Relaxed surfaces of CsSc21Te32 (C2/m)

Miller indices refer to the conventional cell with roughly a = 14.3 Å, b = 16.5 Å, c = 16.0 Å, beta = 107.4°. A slab's termination, or an adsorbate's site, needn't be the most stable one. Unless it was free, the lattice is the bulk crystal's, which may come from another functional.

A (001) slab (2 Cs, 42 Sc and 64 Te atoms), relaxed in r2SCAN+rVV10:
108
Lattice="10.9369 0 0 3.1727 21.6425 0 0 0 32.0781" pbc="T T F"
Cs 10.925 0.035 8.178
Te 9.296 1.912 10.942
Te 5.373 3.32 10.939
Te 1.448 4.629 10.94
Te 8.463 5.996 10.932
Te 4.587 7.346 10.933
Te 7.723 10.063 10.934
Te 10.882 12.708 10.907
Te 6.947 14.139 10.93
Te 3.024 15.45 10.941
Te 10.046 16.811 10.938
Te 6.172 18.175 10.938
Te 9.331 20.889 10.948
Te 2.274 0.602 11.025
Te 11.61 8.684 10.984
Te 3.826 11.41 10.984
Te 13.191 19.489 11.023
Sc 3.777 5.113 12.431
Sc 6.927 7.836 12.422
Sc 5.354 15.907 12.424
Sc 8.52 18.643 12.433
Sc 4.665 1.098 12.54
Sc 0.675 2.429 12.531
Sc 7.753 3.712 12.492
Sc 10.783 6.42 12.509
Sc 3.023 9.152 12.521
Sc 10.051 10.506 12.481
Sc 6.197 11.899 12.502
Sc 2.243 13.199 12.483
Sc 9.344 14.475 12.468
Sc 12.353 17.182 12.532
Sc 11.634 21.338 12.532
Sc 4.633 19.959 12.561
Te 6.954 1.502 14.334
Te 10.046 4.182 14.322
Te 8.515 12.303 14.317
Te 11.622 14.98 14.329
Te 7.749 16.342 14.349
Te 10.838 0.127 14.387
Te 3.048 2.842 14.377
Te 6.167 5.524 14.358
Te 2.268 6.88 14.375
Te 9.267 8.232 14.372
Te 5.383 9.574 14.374
Te 12.406 10.943 14.384
Te 4.611 13.663 14.37
Te 3.85 17.701 14.379
Te 10.862 19.049 14.373
Te 6.979 20.401 14.381
Sc 5.43 3.182 16.05
Sc 8.606 5.922 16.034
Sc 4.619 7.311 16.039
Sc 11.57 8.7 16.044
Sc 3.809 11.441 16.028
Sc 7.005 13.977 16.001
Sc 10.184 16.728 16.017
Sc 6.206 18.132 16.039
Sc 2.234 0.645 16.077
Sc 13.165 19.536 16.061
Te 4.628 0.959 17.708
Te 7.769 3.679 17.694
Te 3.856 5.048 17.704
Te 10.909 6.391 17.706
Te 6.971 7.742 17.703
Te 3.072 9.098 17.72
Te 6.191 11.78 17.702
Te 2.285 13.12 17.745
Te 9.338 14.495 17.691
Te 5.432 15.863 17.697
Te 12.487 17.216 17.705
Te 8.561 18.564 17.699
Te 4.663 19.923 17.729
Te 11.726 21.284 17.749
Te 0.724 2.32 17.761
Te 10.13 10.44 17.756
Sc 8.564 12.193 19.547
Sc 4.574 13.524 19.538
Sc 11.715 14.927 19.546
Sc 7.779 16.305 19.517
Sc 10.995 19.083 19.547
Sc 10.831 0.147 19.61
Sc 6.995 1.424 19.595
Sc 3.042 2.724 19.576
Sc 10.125 4.116 19.597
Sc 6.216 5.47 19.557
Sc 9.393 8.202 19.569
Sc 5.462 9.509 19.647
Sc 12.423 10.911 19.586
Sc 3.891 17.621 19.645
Sc 2.312 6.786 19.656
Sc 7.058 20.357 19.654
Te 2.292 0.483 21.148
Te 5.413 3.212 21.094
Te 1.516 4.559 21.144
Te 8.566 5.939 21.094
Te 4.652 7.276 21.145
Te 11.713 8.626 21.146
Te 7.791 9.994 21.138
Te 3.866 11.303 21.139
Te 10.88 12.71 21.136
Te 6.965 14.02 21.053
Te 3.08 15.376 21.13
Te 10.157 16.776 21.055
Te 6.239 18.09 21.14
Te 13.303 19.454 21.141
Te 9.387 20.814 21.137
Te 9.293 1.914 21.171
Cs 9.25 14.587 23.9

A (111) slab (2 Cs, 42 Sc and 64 Te atoms), relaxed in r2SCAN+rVV10 with the first 70 atoms held:
108
Lattice="10.9369 0 0 -1.698 21.4532 0 0 0 35.3" pbc="T T F"
Sc 2.228 19.056 12.679
Sc 5.359 13.939 12.834
Te 3.855 16.585 12.88
Te 6.956 11.635 13.122
Te 3.238 4.053 13.208
Sc 4.783 1.712 13.471
Te 4.664 20.554 13.536
Cs 1.586 7.376 13.691
Sc 6.206 18.102 13.691
Te 7.748 15.65 13.846
Sc 9.327 13.04 13.911
Te -0.065 10.698 14.174
Te 7.154 3.116 14.26
Sc 8.751 0.813 14.548
Te 8.557 19.619 14.501
Sc -0.753 17.148 14.703
Te 0.683 14.711 14.833
Sc 2.255 12.187 14.877
Te 0.148 2.222 15.206
Te 3.867 9.869 15.194
Sc 0.062 21.319 15.392
Te 1.556 18.701 15.494
Sc 6.252 11.295 15.844
Te 4.629 13.837 15.824
Te 7.742 8.866 16.108
Te 4.063 1.296 16.214
Te 5.429 17.777 16.479
Sc 3.895 20.406 16.544
Sc 7.005 15.276 16.713
Te 8.534 12.894 16.784
Sc 10.04 10.33 16.87
Te 7.94 0.37 17.215
Te 0.663 7.981 17.22
Sc 7.78 19.413 17.401
Te 9.342 16.839 17.474
Te 1.483 11.99 17.826
Sc 3.045 9.416 17.899
Te 4.583 7.005 18.085
Te -0.774 20.847 18.08
Sc 0.785 18.498 18.43
Te 2.291 15.935 18.516
Sc 3.82 13.552 18.587
Sc 6.93 8.423 18.756
Te 5.397 11.052 18.821
Te 8.46 6.08 19.086
Te 3.083 19.962 19.192
Te 6.196 14.992 19.476
Sc 4.573 17.534 19.456
Te 9.269 10.128 19.806
Sc -0.174 7.51 19.908
Te 1.438 5.154 20.094
Te 6.958 18.96 20.106
Sc 8.57 16.642 20.423
Te -0.795 14.117 20.467
Sc 0.642 11.68 20.597
Sc 3.772 6.563 20.752
Te 2.268 9.21 20.799
Te 5.37 4.259 21.04
Te -0.047 18.131 21.126
Sc 1.499 15.789 21.389
Te 3.078 13.178 21.454
Cs 0 0 21.609
Sc 4.619 10.727 21.609
Sc 7.74 5.664 21.829
Te 6.161 8.275 21.764
Te 9.285 3.322 22.092
Te 3.869 17.194 22.178
Te 6.971 12.244 22.42
Sc 5.467 14.89 22.466
Sc 8.597 9.773 22.622
Te 9.479 16.851 8.179
Te 2.398 15.236 9.224
Sc 0.921 17.519 9.27
Te 3.1 19.334 9.833
Te 6.188 14.458 10.134
Sc 4.604 16.798 10.193
Te 5.797 1.891 10.517
Sc 8.558 15.959 10.639
Te 6.907 18.429 10.861
Sc 5.442 20.963 10.866
Te -0.924 13.541 11.15
Te 10.326 4.702 11.5
Te 9.605 0.698 11.628
Sc 8.122 3.079 11.664
Te -0.077 17.5 11.912
Sc 1.417 14.84 11.977
Te 3.036 12.516 12.171
Te 2.517 0.039 12.515
Sc 0.954 2.639 12.557
Sc 0.633 4.736 22.743
Te 10.007 7.337 22.785
Te 7.789 16.312 23.129
Sc 9.408 13.989 23.323
Te -0.034 11.329 23.388
Sc 4.401 4.297 23.636
Te 2.918 6.678 23.672
Te 2.197 2.673 23.8
Te 0.813 15.288 24.15
Sc 5.383 7.865 24.434
Te 3.918 10.4 24.439
Sc 2.267 12.869 24.661
Te 6.727 5.485 24.783
Sc 6.222 12.031 25.107
Te 4.637 14.371 25.166
Te 7.725 9.495 25.467
Sc 9.904 11.309 26.03
Te 8.427 13.592 26.076
Te 1.347 11.978 27.121

A (111) slab (3 Cs, 63 Sc and 96 Te atoms), relaxed in r2SCAN+rVV10 with the first 68 atoms held:
162
Lattice="10.9369 0 0 -1.698 21.4532 0 0 0 43.2183" pbc="T T F"
Sc 7.005 15.276 16.713
Te 8.534 12.894 16.784
Sc 10.04 10.33 16.87
Te 7.94 0.37 17.215
Te 0.663 7.981 17.22
Sc 7.78 19.413 17.401
Te 9.342 16.839 17.474
Te 1.483 11.99 17.826
Sc 3.045 9.416 17.899
Te 4.583 7.005 18.085
Te -0.774 20.847 18.08
Sc 0.785 18.498 18.43
Te 2.291 15.935 18.516
Sc 3.82 13.552 18.587
Sc 6.93 8.423 18.756
Te 5.397 11.052 18.821
Te 8.46 6.08 19.086
Te 3.083 19.962 19.192
Te 6.196 14.992 19.476
Sc 4.573 17.534 19.456
Te 9.269 10.128 19.806
Sc -0.174 7.51 19.908
Te 1.438 5.154 20.094
Te 6.958 18.96 20.106
Sc 8.57 16.642 20.423
Te -0.795 14.117 20.467
Sc 0.642 11.68 20.597
Sc 3.772 6.563 20.752
Te 2.268 9.21 20.799
Te 5.37 4.259 21.04
Te -0.047 18.131 21.126
Sc 1.499 15.789 21.389
Te 3.078 13.178 21.454
Cs 0 0 21.609
Sc 4.619 10.727 21.609
Sc 7.74 5.664 21.829
Te 6.161 8.275 21.764
Te 9.285 3.322 22.092
Te 3.869 17.194 22.178
Te 6.971 12.244 22.42
Sc 5.467 14.89 22.466
Sc 8.597 9.773 22.622
Sc 0.669 4.811 22.795
Te 10.034 7.336 22.752
Te 2.281 2.493 23.112
Te 7.801 16.299 23.124
Sc 9.413 13.943 23.311
Te -0.03 11.325 23.413
Te 3.043 6.461 23.742
Sc 4.666 3.919 23.763
Te 6.156 1.491 24.027
Te 0.779 15.374 24.132
Te 3.842 10.401 24.398
Sc 2.309 13.031 24.463
Sc 5.419 7.901 24.631
Te 6.948 5.518 24.703
Sc 8.454 2.955 24.788
Te 10.013 0.606 25.139
Te 4.656 14.448 25.133
Sc 6.194 12.037 25.319
Te 7.756 9.463 25.393
Te -0.103 4.614 25.744
Sc 1.459 2.041 25.817
Te 8.576 13.472 25.998
Te 1.299 21.083 26.004
Sc -0.801 11.123 26.349
Te 0.705 8.559 26.434
Sc 2.234 6.177 26.505
Te 9.478 16.876 8.206
Te 2.411 15.252 9.252
Sc 0.914 17.524 9.318
Te 3.105 19.33 9.879
Te 6.195 14.485 10.154
Sc 4.57 16.786 10.34
Te 5.809 1.841 10.428
Sc 8.577 15.97 10.668
Te 6.895 18.422 10.903
Sc 5.405 20.903 10.959
Te -0.909 13.546 11.144
Te 10.278 4.638 11.313
Sc 8.081 3.046 11.625
Te 9.581 0.666 11.65
Sc 1.439 14.836 11.99
Te -0.059 17.504 11.957
Te 3.065 12.516 12.19
Te 2.477 0.072 12.489
Sc 0.86 2.597 12.49
Sc 2.224 19.144 12.696
Te 3.203 4.045 12.752
Sc 5.402 13.937 12.846
Te 3.811 16.556 13.046
Te 6.974 11.638 13.116
Sc 4.734 1.849 13.283
Cs 1.271 7.126 13.545
Te 4.626 20.56 13.643
Sc 6.236 18.11 13.733
Te 7.766 15.659 13.837
Sc 9.341 13.054 13.899
Te 7.162 3.147 14.235
Te -0.062 10.692 14.17
Sc 8.795 0.838 14.542
Te 8.579 19.607 14.524
Te 0.698 14.704 14.817
Sc -0.765 17.148 14.764
Sc 2.266 12.154 14.888
Te 0.162 2.292 15.217
Te 3.843 9.816 15.174
Sc 0.071 21.385 15.387
Te 1.54 18.74 15.496
Sc 6.236 11.271 15.84
Te 4.637 13.815 15.82
Te 4.082 1.355 16.105
Te 7.744 8.862 16.107
Te 5.423 17.779 16.498
Sc 3.871 20.46 16.557
Sc 5.368 0.993 26.661
Te 3.816 3.675 26.72
Te 1.495 12.591 27.111
Te 5.157 20.098 27.114
Te 4.602 7.638 27.398
Sc 3.002 10.182 27.379
Te 7.699 2.714 27.723
Sc 9.168 0.068 27.832
Te 5.396 11.637 28.044
Te 9.077 19.161 28.002
Sc 6.973 9.299 28.33
Te 8.541 6.749 28.401
Sc 10.004 4.305 28.454
Te 0.66 1.846 28.694
Sc 0.444 20.615 28.676
Te 9.301 10.761 29.049
Te 2.077 18.306 28.984
Sc -0.102 8.399 29.319
Te 1.472 5.794 29.381
Sc 3.003 3.343 29.485
Te 4.613 0.893 29.575
Cs 7.968 14.327 29.673
Sc 4.505 19.604 29.936
Te 2.265 9.815 30.102
Te 5.428 4.897 30.172
Sc 3.837 7.516 30.373
Sc 7.015 2.309 30.522
Te 6.036 17.409 30.467
Sc 8.379 18.856 30.729
Te 6.762 21.381 30.73
Te 6.174 8.937 31.029
Sc 7.8 6.617 31.228
Te 9.298 3.949 31.261
Sc 1.158 18.407 31.593
Te -0.342 20.787 31.568
Te -1.039 16.815 31.905
Te 10.147 7.907 32.074
Sc 3.834 0.55 32.259
Te 2.344 3.031 32.315
Sc 0.661 5.483 32.551
Te 3.43 19.612 32.79
Sc 4.669 4.668 32.879
Te 3.043 6.968 33.065
Te 6.134 2.124 33.34
Sc 8.325 3.929 33.9
Te 6.828 6.201 33.966
Te -0.239 4.577 35.012

A (13-1) slab (3 Cs, 63 Sc and 96 Te atoms), relaxed in r2SCAN+rVV10 with the first 100 atoms held:
162
Lattice="18.235 0 0 7.3198 20.2371 0 0 0 34.7788" pbc="T T F"
Te 17.454 5.265 12.792
Te 3.388 4.959 12.933
Sc 13.979 15.187 12.866
Sc 18.224 14.968 12.984
Te 7.57 4.608 13.09
Sc 22.632 14.653 13.109
Te 11.739 4.3 13.225
Te 15.636 8.899 13.402
Sc 12.183 18.768 13.394
Te 19.822 8.599 13.536
Sc 20.692 18.233 13.634
Te 5.706 8.235 13.699
Te 9.867 7.97 13.818
Sc 3.021 2.248 14.1
Te 13.939 12.609 14.06
Sc 7.266 2.015 14.185
Te 18.032 12.254 14.164
Sc 11.674 1.712 14.336
Te 22.119 11.907 14.319
Te 7.978 11.594 14.515
Te 12.015 16.196 14.635
Sc 19.444 5.835 14.775
Te 16.198 15.934 14.809
Te 20.315 15.538 14.935
Sc 9.749 5.4 14.97
Te 6.263 15.277 15.109
Te 10.3 19.879 15.23
Sc 17.519 9.524 15.408
Te 14.394 19.565 15.425
Sc 7.937 8.987 15.645
Sc 3.693 9.221 15.559
Te 18.481 19.218 15.581
Te 22.574 18.864 15.684
Te 19.326 3.266 15.926
Te 5.253 3 16.045
Sc 15.821 13.24 16.11
Te 9.371 2.637 16.208
Te 13.557 2.336 16.343
Sc 6.095 12.704 16.35
Te 17.454 6.935 16.52
Sc 13.881 16.819 16.635
Te 3.388 6.627 16.654
Te 7.57 6.276 16.812
Sc 18.289 16.505 16.76
Sc 22.534 16.286 16.878
Te 11.739 5.97 16.952
Te 15.654 10.601 17.204
Sc 4.89 0.272 17.267
Te 19.836 10.298 17.284
Cs 0 0 17.389
Sc 9.117 0 17.389
Te 5.719 9.94 17.495
Sc 20.665 19.965 17.511
Te 9.901 9.636 17.575
Te 13.816 14.267 17.827
Sc 3.021 3.952 17.901
Sc 7.266 3.733 18.018
Te 17.984 13.961 17.967
Sc 11.674 3.418 18.144
Te 22.167 13.61 18.125
Te 8.1 13.302 18.259
Sc 19.459 7.533 18.429
Te 11.997 17.901 18.436
Te 16.184 17.6 18.571
Sc 9.734 6.998 18.669
Te 20.302 17.237 18.734
Te 6.229 16.971 18.853
Te 2.981 1.373 19.094
Sc 17.617 11.25 19.134
Te 7.074 1.019 19.198
Sc 21.862 11.017 19.22
Te 11.161 0.672 19.354
Sc 8.035 10.713 19.371
Te 15.254 0.358 19.549
Te 19.292 4.96 19.67
Te 5.24 4.699 19.843
Sc 15.806 14.837 19.809
Te 9.357 4.303 19.97
Sc 6.111 14.402 20.004
Te 13.54 4.041 20.143
Te 17.577 8.643 20.264
Sc 13.881 18.525 20.443
Te 3.436 8.33 20.46
Te 7.523 7.983 20.615
Sc 18.289 18.222 20.594
Te 11.616 7.628 20.719
Sc 22.534 17.989 20.679
Te 15.687 12.268 20.961
Sc 4.863 2.004 21.145
Te 19.849 12.002 21.08
Te 5.733 11.638 21.243
Sc 13.372 1.469 21.385
Te 9.919 11.338 21.377
Te 13.816 15.937 21.554
Sc 2.923 5.584 21.669
Te 17.984 15.629 21.689
Sc 7.331 5.269 21.795
Te 22.167 15.278 21.846
Sc 11.576 5.05 21.912
Te 8.1 14.972 21.986
Te 22.022 15.066 7.977
Te 20.268 19.014 8.552
Te 9.325 1.38 9.229
Sc 22.411 13.018 9.665
Te 19.805 6.827 9.829
Te 9.481 5.799 9.864
Sc 20.749 16.67 9.922
Te 17.908 10.493 10.429
Te 7.727 9.626 10.51
Te 3.817 10.219 10.466
Sc 18.779 20.026 10.565
Sc 7.51 0.06 10.938
Te 16.084 14.225 11.131
Sc 19.516 4.338 11.255
Te 6.32 13.569 11.303
Te 20.282 13.928 11.259
Te 13.823 17.687 11.298
Sc 9.639 3.541 11.383
Sc 3.501 7.587 11.728
Sc 17.743 7.92 11.691
Te 18.478 17.465 11.745
Sc 8.098 7.207 11.784
Te 1.413 1.677 11.883
Te 22.697 17.23 11.903
Cs 10.834 11.155 12.115
Te 5.311 1.239 12.21
Sc 20.027 11.257 12.233
Sc 16.049 11.598 12.333
Te 13.442 0.614 12.43
Sc 6.091 10.879 12.42
Te 9.413 0.789 12.805
Te 16.142 19.448 21.974
Te 12.113 19.623 22.349
Sc 9.506 8.639 22.446
Sc 19.464 9.358 22.359
Sc 5.527 8.98 22.546
Te 20.243 18.998 22.569
Cs 14.721 9.082 22.663
Te 2.858 3.007 22.876
Te 24.142 18.561 22.896
Te 7.077 2.772 23.034
Sc 17.457 13.03 22.995
Sc 7.812 12.317 23.088
Sc 22.054 12.65 23.051
Sc 15.916 16.696 23.396
Te 11.732 2.55 23.481
Te 5.272 6.309 23.519
Te 19.235 6.668 23.476
Sc 6.038 15.9 23.523
Te 9.471 6.012 23.648
Sc 18.045 20.177 23.84
Sc 6.775 0.211 24.214
Te 7.647 9.744 24.35
Te 21.738 10.018 24.312
Te 17.828 10.611 24.269
Sc 4.806 3.567 24.857
Te 16.073 14.438 24.915
Te 5.75 13.41 24.95
Sc 3.144 7.219 25.114
Te 16.229 18.857 25.55
Te 5.287 1.223 26.226
Te 3.533 5.172 26.802

A (13-1) slab (4 Cs, 84 Sc and 128 Te atoms), relaxed in r2SCAN+rVV10 with the first 100 atoms held:
216
Lattice="18.235 0 0 7.3198 20.2371 0 0 0 39.8134" pbc="T T F"
Sc 17.519 9.524 15.408
Te 14.394 19.565 15.425
Sc 7.937 8.987 15.645
Sc 3.693 9.221 15.559
Te 18.481 19.218 15.581
Te 22.574 18.864 15.684
Te 19.326 3.266 15.926
Te 5.253 3 16.045
Sc 15.821 13.24 16.11
Te 9.371 2.637 16.208
Te 13.557 2.336 16.343
Sc 6.095 12.704 16.35
Te 17.454 6.935 16.52
Sc 13.881 16.819 16.635
Te 3.388 6.627 16.654
Te 7.57 6.276 16.812
Sc 18.289 16.505 16.76
Sc 22.534 16.286 16.878
Te 11.739 5.97 16.952
Te 15.654 10.601 17.204
Sc 4.89 0.272 17.267
Te 19.836 10.298 17.284
Cs 0 0 17.389
Sc 9.117 0 17.389
Te 5.719 9.94 17.495
Sc 20.665 19.965 17.511
Te 9.901 9.636 17.575
Te 13.816 14.267 17.827
Sc 3.021 3.952 17.901
Sc 7.266 3.733 18.018
Te 17.984 13.961 17.967
Sc 11.674 3.418 18.144
Te 22.167 13.61 18.125
Te 8.1 13.302 18.259
Sc 19.459 7.533 18.429
Te 11.997 17.901 18.436
Te 16.184 17.6 18.571
Sc 9.734 6.998 18.669
Te 20.302 17.237 18.734
Te 6.229 16.971 18.853
Te 2.981 1.373 19.094
Sc 17.617 11.25 19.134
Te 7.074 1.019 19.198
Sc 21.862 11.017 19.22
Te 11.161 0.672 19.354
Sc 8.035 10.713 19.371
Te 15.254 0.358 19.549
Te 19.292 4.96 19.67
Te 5.24 4.699 19.843
Sc 15.806 14.837 19.809
Te 9.357 4.303 19.97
Sc 6.111 14.402 20.004
Te 13.54 4.041 20.143
Te 17.577 8.643 20.264
Sc 13.881 18.525 20.443
Te 3.436 8.33 20.46
Te 7.523 7.983 20.615
Sc 18.289 18.222 20.594
Te 11.616 7.628 20.719
Sc 22.534 17.989 20.679
Te 15.687 12.268 20.961
Sc 4.863 2.004 21.145
Te 19.849 12.002 21.08
Te 5.733 11.638 21.243
Sc 13.372 1.469 21.385
Te 9.919 11.338 21.377
Te 13.816 15.937 21.554
Sc 2.923 5.584 21.669
Te 17.984 15.629 21.689
Sc 7.331 5.269 21.795
Te 22.167 15.278 21.846
Sc 11.576 5.05 21.912
Te 8.1 14.972 21.986
Te 12.015 19.603 22.239
Sc 19.487 9.274 22.302
Te 16.198 19.299 22.318
Sc 5.479 9.002 22.424
Cs 14.597 9.002 22.424
Sc 9.707 8.73 22.546
Te 20.315 18.941 22.53
Te 24.498 18.638 22.609
Te 2.858 3.031 22.862
Sc 17.617 12.953 22.936
Te 7.026 2.726 23.002
Sc 21.862 12.734 23.053
Te 11.209 2.375 23.159
Sc 8.035 12.42 23.179
Te 15.377 2.067 23.294
Te 19.274 6.666 23.471
Sc 15.821 16.535 23.463
Te 5.225 6.365 23.605
Sc 6.095 15.999 23.703
Te 9.344 6.001 23.768
Te 13.506 5.736 23.887
Te 17.577 10.375 24.129
Sc 6.659 0.014 24.169
Te 21.67 10.021 24.233
Sc 18.224 20.018 24.254
Te 7.523 9.673 24.388
Sc 22.632 19.715 24.405
Te 22.007 15.092 7.974
Te 20.267 19.036 8.555
Te 9.373 1.416 9.18
Sc 22.41 13.044 9.657
Te 9.357 5.81 9.83
Te 19.767 6.895 9.83
Sc 20.751 16.696 9.928
Te 17.935 10.575 10.449
Te 7.734 9.633 10.492
Te 3.794 10.255 10.45
Sc 18.778 20.054 10.564
Sc 7.542 0.143 10.888
Te 16.19 14.222 11.053
Sc 9.536 3.546 11.335
Te 6.303 13.581 11.314
Te 20.287 13.95 11.266
Te 14.055 17.762 11.335
Sc 19.473 4.495 11.35
Te 1.341 1.792 11.741
Sc 3.452 7.67 11.736
Sc 17.764 8.004 11.7
Sc 8.102 7.237 11.819
Te 18.483 17.488 11.752
Te 22.703 17.233 11.908
Cs 10.791 11.243 12.049
Te 5.333 1.304 12.167
Sc 20.036 11.291 12.265
Te 13.475 0.641 12.398
Sc 6.087 10.869 12.388
Sc 16.134 11.664 12.411
Te 9.404 0.823 12.809
Te 17.338 5.401 12.842
Sc 18.182 14.957 12.925
Sc 14.301 15.279 12.912
Te 3.46 5.08 12.971
Te 11.665 4.275 13.094
Te 7.518 4.624 13.114
Sc 22.594 14.655 13.119
Te 15.644 8.979 13.345
Sc 12.456 18.871 13.485
Te 5.663 8.205 13.628
Te 19.804 8.659 13.626
Sc 20.694 18.277 13.608
Te 9.934 7.989 13.836
Sc 2.974 2.27 13.898
Te 13.895 12.648 13.944
Sc 7.245 2.066 14.2
Sc 11.723 1.739 14.299
Te 22.138 11.874 14.295
Te 18.125 12.3 14.318
Te 7.969 11.573 14.48
Te 12.097 16.24 14.491
Sc 19.436 5.835 14.83
Te 20.302 15.59 14.923
Te 16.214 15.972 14.865
Sc 9.766 5.4 14.95
Te 6.255 15.273 15.114
Te 10.345 19.891 15.079
Te 11.571 9.348 24.734
Te 15.661 13.966 24.7
Sc 4.83 3.602 24.863
Te 5.703 13.267 24.949
Te 19.85 13.649 24.891
Sc 13.396 3.167 24.983
Te 9.819 12.998 25.322
Te 13.948 17.666 25.333
Sc 2.874 7.263 25.514
Te 22.026 16.939 25.495
Te 18.013 17.365 25.518
Sc 7.351 6.936 25.613
Sc 11.623 6.731 25.916
Te 8.021 16.591 25.87
Te 4.662 1.013 25.977
Te 13.028 0.342 26.188
Te 8.934 0.797 26.185
Sc 19.457 10.962 26.205
Sc 9.461 10.368 26.329
Te 17.187 0.022 26.469
Te 7.079 4.377 26.7
Te 2.932 4.727 26.72
Sc 17.557 14.583 26.694
Te 11.137 3.922 26.842
Sc 7.615 13.96 26.902
Sc 21.97 14.281 26.889
Te 15.493 3.6 26.971
Te 5.193 8.178 27.005
Te 19.357 8.361 27.415
Sc 24.018 17.575 27.403
Sc 15.829 18.37 27.425
Sc 20.116 17.947 27.549
Te 9.263 7.698 27.646
Cs 11.125 17.996 27.764
Te 17.448 12.006 27.906
Sc 6.495 1.765 27.994
Sc 15.067 0.998 28.114
Sc 11.144 1.331 28.077
Te 13.256 7.21 28.073
Te 21.668 11.751 28.062
Sc 13.359 4.507 28.463
Sc 5.061 5.456 28.479
Te 7.861 11.477 28.478
Te 19.865 15.289 28.548
Te 15.614 15.658 28.5
Te 5.726 15.017 28.76
Sc 7.055 8.859 28.925
Sc 21.373 9.185 29.249
Te 14.182 19.606 29.321
Te 22.216 18.664 29.365
Te 18.122 18.983 29.363
Sc 19.401 12.543 29.885
Te 13.064 2.106 29.983
Te 5.24 3.192 29.983
Sc 17.742 16.195 30.156
Te 5.223 7.586 30.633
Te 19.884 10.203 31.258
Te 18.144 14.147 31.839

A (001) slab (1 Cs, 21 Sc and 32 Te atoms), relaxed in r2SCAN+rVV10 with the first 21 atoms held:
54
Lattice="10.9369 0 0 -1.5863 10.8212 0 0 0 29.3538" pbc="T T F"
Sc 8.703 0.627 13.307
Sc 5.518 3.174 13.323
Sc 2.34 5.92 13.323
Sc 6.317 7.311 13.315
Sc -0.642 8.702 13.307
Te 0.103 0.119 14.969
Te 3.989 1.498 15.017
Te 7.894 2.843 14.982
Te 0.903 4.164 15.017
Te 4.776 5.527 15.003
Te 8.669 6.87 14.977
Te 1.668 8.223 14.982
Te 5.54 9.573 14.977
Sc 6.271 1.095 16.828
Sc 10.268 2.411 16.835
Sc 0.174 6.364 16.828
Sc 7.892 9.133 16.802
Sc 0.897 10.509 16.835
Sc 3.197 3.7 16.869
Sc 7.165 5.1 16.946
Sc 4.007 7.829 16.946
Te 8.648 0.477 8.236
Te 1.647 1.907 8.214
Te 9.421 4.55 8.244
Te 6.28 7.267 8.241
Te -0.782 8.626 8.236
Te 3.136 9.982 8.244
Te 5.524 3.202 8.301
Te 2.367 5.93 8.301
Sc 8.625 6.79 9.713
Sc 5.467 9.519 9.713
Sc 0.112 0.13 9.763
Sc 3.941 1.398 9.784
Sc 7.9 2.709 9.804
Sc 0.811 4.102 9.784
Sc 4.721 5.463 9.822
Sc 1.535 8.209 9.804
Te 10.211 2.304 11.629
Te 0.798 10.437 11.629
Te 6.311 0.952 11.681
Te 3.171 3.67 11.696
Te 7.083 5.044 11.684
Te 0.027 6.383 11.681
Te 3.963 7.74 11.684
Te 7.862 9.099 11.653
Te 8.66 0.598 18.347
Te -0.664 8.656 18.347
Te 1.65 1.91 18.428
Te 5.566 3.317 18.442
Te 9.5 4.621 18.434
Te 2.475 5.988 18.442
Te 6.355 7.354 18.449
Te 3.194 10.069 18.434
Cs 0.01 0.012 21.126

A (20-1) slab (2 Cs, 42 Sc and 64 Te atoms), relaxed in r2SCAN+rVV10 with the first 39 atoms held:
108
Lattice="16.5509 0 0 -8.2754 15.8416 0 0 0 29.9187" pbc="T T F"
Te 6.158 3.923 12.379
Te 10.393 3.923 12.379
Te -4.161 10.698 12.723
Te 0 10.684 12.721
Te 4.161 10.698 12.723
Te 8.275 10.718 12.712
Sc 0 5.519 13.397
Sc 4.029 5.555 13.352
Sc 8.275 5.582 13.358
Sc 12.522 5.555 13.352
Sc -2.083 12.699 13.689
Sc 2.083 12.699 13.689
Sc -6.189 12.809 13.68
Sc 6.189 12.809 13.68
Te -2.039 7.509 14.286
Te 2.039 7.509 14.286
Te 6.208 7.552 14.307
Te 10.343 7.552 14.307
Te -4.11 14.431 14.634
Te 0 14.406 14.607
Te 4.11 14.431 14.634
Te 8.275 14.447 14.643
Sc 8.275 9.361 15.276
Te 0 4.316 15.945
Te 4.11 4.291 15.918
Te 8.275 4.275 15.909
Te 12.441 4.291 15.918
Te 6.208 11.17 16.245
Te 10.343 11.17 16.245
Te -2.039 11.213 16.266
Te 2.039 11.213 16.266
Sc 6.189 5.914 16.872
Sc 10.362 5.914 16.872
Sc -2.083 6.024 16.863
Sc 2.083 6.024 16.863
Sc 8.275 13.141 17.193
Sc -4.029 13.167 17.199
Sc 0 13.203 17.155
Sc 4.029 13.167 17.199
Te 0 5.711 7.661
Te 4.084 3.964 8.33
Te 12.467 3.964 8.33
Sc 0 8.398 8.525
Te 8.275 3.702 8.556
Te -2.087 10.158 9.057
Te 2.087 10.158 9.057
Te 6.242 10.264 9.116
Te 10.308 10.264 9.116
Sc -2.159 5.235 9.706
Sc 2.159 5.235 9.706
Sc 6.201 5.009 9.8
Sc 10.35 5.009 9.8
Sc 0 11.938 10.219
Sc -4.282 11.998 10.234
Sc 4.282 11.998 10.234
Sc 8.275 12.026 10.198
Te 4.14 7.116 10.714
Te 8.275 7.073 10.67
Te 12.411 7.116 10.714
Te -2.101 13.718 10.867
Te 2.101 13.718 10.867
Te 0 7.153 10.981
Te -6.233 13.878 10.976
Te 6.233 13.878 10.976
Cs 8.275 0.98 11.467
Sc 6.216 8.858 11.619
Sc 10.335 8.858 11.619
Sc -2.133 8.876 11.847
Sc 2.133 8.876 11.847
Te 2.027 3.872 12.162
Te 14.524 3.872 12.162
Te 0 8.095 17.637
Te -4.159 8.082 17.654
Te 4.159 8.082 17.654
Te 8.275 8.009 17.765
Te -6.174 14.858 18.078
Te 6.174 14.858 18.078
Te -2.058 14.984 18.07
Te 2.058 14.984 18.07
Sc -2.047 9.883 18.866
Sc 2.047 9.883 18.866
Sc 6.161 9.857 18.959
Sc 10.39 9.857 18.959
Cs 0 1.793 19.52
Te 6.201 4.846 19.489
Te 10.35 4.846 19.489
Te -2.087 4.914 19.488
Te 2.087 4.914 19.488
Te 8.275 11.618 19.786
Te -4.118 11.661 19.797
Te 0 11.693 19.796
Te 4.118 11.661 19.797
Sc 0 6.811 20.174
Sc 4.148 6.776 20.185
Sc 12.403 6.776 20.185
Sc 8.275 6.655 20.283
Sc -2.036 13.835 20.649
Sc 2.036 13.835 20.649
Sc -6.176 13.711 20.677
Sc 6.176 13.711 20.677
Te -2.078 8.443 21.31
Te 2.078 8.443 21.31
Te 6.228 8.4 21.356
Te 10.323 8.4 21.356
Te -4.149 14.926 22.017
Te 4.149 14.926 22.017
Te 0 15.031 22.001
Te 8.275 14.809 22.078
